Relaxed structures: monolayer Bi2Se3 on PdTe2

The learned potential PET-MAD placed the sheet on the contact. DFT then relaxed the sheet and the contact's outer planes.

The sheet on a slab of the contact (Bi2Pd2Se3Te4), relaxed in r2SCAN+rVV10:
11
Lattice="4.1295 0 0 -2.0647 3.5762 0 0 0 31.6865" pbc="T T F"
Te 0 2.384 7.143
Pd 2.065 1.192 8.47
Te 0 0 9.774
Te -0.001 2.387 12.186
Pd 2.064 1.195 13.493
Te -0.001 0.003 14.808
Se 0 2.396 17.614
Bi 0 0.012 19.19
Se 2.064 1.204 21.112
Bi 0 2.397 23.064
Se -0.001 0.013 24.615

The sheet on a slab of the contact (Bi24Pd26Se36Te52), relaxed in r2SCAN+rVV10:
138
Lattice="0 14.3049 0 -12.3884 -7.1525 0 0 0 32.5943" pbc="T T F"
Te -11.753 -4.952 7.115
Te -8.894 -2.201 7.115
Te -2.224 -0.55 7.115
Te -6.035 0.55 7.115
Te -9.847 1.651 7.115
Te -3.176 3.301 7.115
Te -6.988 4.402 7.115
Te -10.8 5.502 7.115
Te -0.318 6.052 7.115
Te -4.13 7.152 7.115
Te -7.941 8.253 7.115
Te -1.271 9.903 7.115
Te -5.082 11.004 7.115
Pd -7.306 -3.851 8.542
Pd -11.118 -2.751 8.542
Pd -4.447 -1.1 8.542
Pd -8.259 0 8.542
Pd -12.071 1.1 8.542
Pd -1.588 1.651 8.542
Pd -5.4 2.751 8.542
Pd -9.212 3.851 8.542
Pd -2.541 5.502 8.542
Pd -6.353 6.602 8.542
Pd -10.165 7.703 8.542
Pd -3.494 9.353 8.542
Pd -0.635 12.104 8.542
Te -9.53 -4.402 9.924
Te -6.671 -1.651 9.924
Te -10.482 -0.55 9.924
Te 0 0 9.924
Te -3.812 1.1 9.924
Te -7.624 2.201 9.924
Te -11.435 3.301 9.924
Te -0.953 3.851 9.924
Te -4.765 4.952 9.924
Te -8.577 6.052 9.924
Te -1.906 7.703 9.924
Te -5.718 8.803 9.924
Te -2.859 11.554 9.924
Te -11.736 -4.945 12.447
Te -8.916 -2.167 12.445
Te -2.183 -0.559 12.436
Te -0.341 6.043 12.447
Te -4.15 7.117 12.438
Te -1.261 9.892 12.442
Te -5.084 11.008 12.413
Te -6.035 0.552 12.462
Te -9.859 1.664 12.499
Te -3.176 3.266 12.453
Te -6.995 4.379 12.505
Te -10.763 5.504 12.489
Te -7.943 8.259 12.451
Pd -7.316 -3.823 13.797
Pd -11.13 -2.738 13.832
Pd -4.419 -1.103 13.798
Pd -12.087 1.084 13.847
Pd -1.562 1.637 13.829
Pd -2.561 5.471 13.825
Pd -6.369 6.597 13.846
Pd -3.505 9.334 13.783
Pd -0.606 12.091 13.831
Pd -8.26 0.016 13.855
Pd -5.389 2.735 13.866
Pd -9.207 3.848 13.906
Pd -10.152 7.72 13.851
Te -6.631 -1.631 15.22
Te -1.955 7.666 15.233
Te -5.743 8.836 15.202
Te -2.843 11.517 15.195
Te -9.529 -4.355 15.258
Te -10.491 -0.555 15.282
Te -3.759 1.076 15.258
Te -7.598 2.193 15.314
Te -11.456 3.259 15.29
Te -0.957 3.838 15.274
Te -4.777 4.951 15.277
Te -8.59 6.082 15.303
Te -12.366 7.143 15.273
Se -11.424 -2.326 18.529
Se -9.374 1.268 18.529
Se -1.132 1.272 18.537
Se -7.287 4.818 18.534
Se -3.147 4.843 18.544
Se -11.428 4.86 18.544
Se -9.357 8.378 18.546
Se -7.321 -2.355 18.584
Se -5.272 1.255 18.551
Se -5.205 8.39 18.605
Se -1.078 8.447 18.573
Se -3.197 12.009 18.609
Bi -11.434 -4.705 20.097
Bi -9.379 -1.128 20.11
Bi -7.311 2.448 20.105
Bi -11.418 2.466 20.119
Bi -3.177 2.455 20.108
Bi -9.359 6.02 20.108
Bi -5.224 6.006 20.129
Bi -1.091 6.027 20.113
Bi -1.105 13.199 20.13
Bi -5.256 -1.12 20.156
Bi -7.308 9.583 20.15
Bi -3.159 9.605 20.171
Se -9.374 -3.513 22.039
Se -3.179 0.074 22.048
Se -1.105 3.642 22.029
Se -11.422 7.221 22.05
Se -3.16 7.21 22.049
Se -11.425 0.078 22.057
Se -7.323 0.07 22.073
Se -9.359 3.646 22.093
Se -5.243 3.63 22.072
Se -7.293 7.198 22.068
Se -5.242 10.791 22.053
Se -1.093 10.812 22.061
Bi -11.431 -2.314 23.995
Bi -7.309 -2.315 24.006
Bi -9.367 1.266 24.006
Bi -5.246 1.259 24.005
Bi -1.104 1.259 23.996
Bi -11.42 4.838 24.005
Bi -7.3 4.826 24.008
Bi -3.173 4.828 24
Bi -9.362 8.405 24
Bi -5.235 8.402 24.009
Bi -1.099 8.415 24.004
Bi -3.17 11.991 24.009
Se -11.432 -4.701 25.546
Se -1.101 6.027 25.55
Se -9.373 -1.138 25.557
Se -5.243 -1.135 25.557
Se -7.3 2.444 25.571
Se -3.168 2.449 25.553
Se -11.437 2.458 25.565
Se -9.364 6.035 25.564
Se -5.219 6.026 25.561
Se -7.298 9.595 25.554
Se -3.168 9.607 25.555
Se -1.115 13.191 25.555
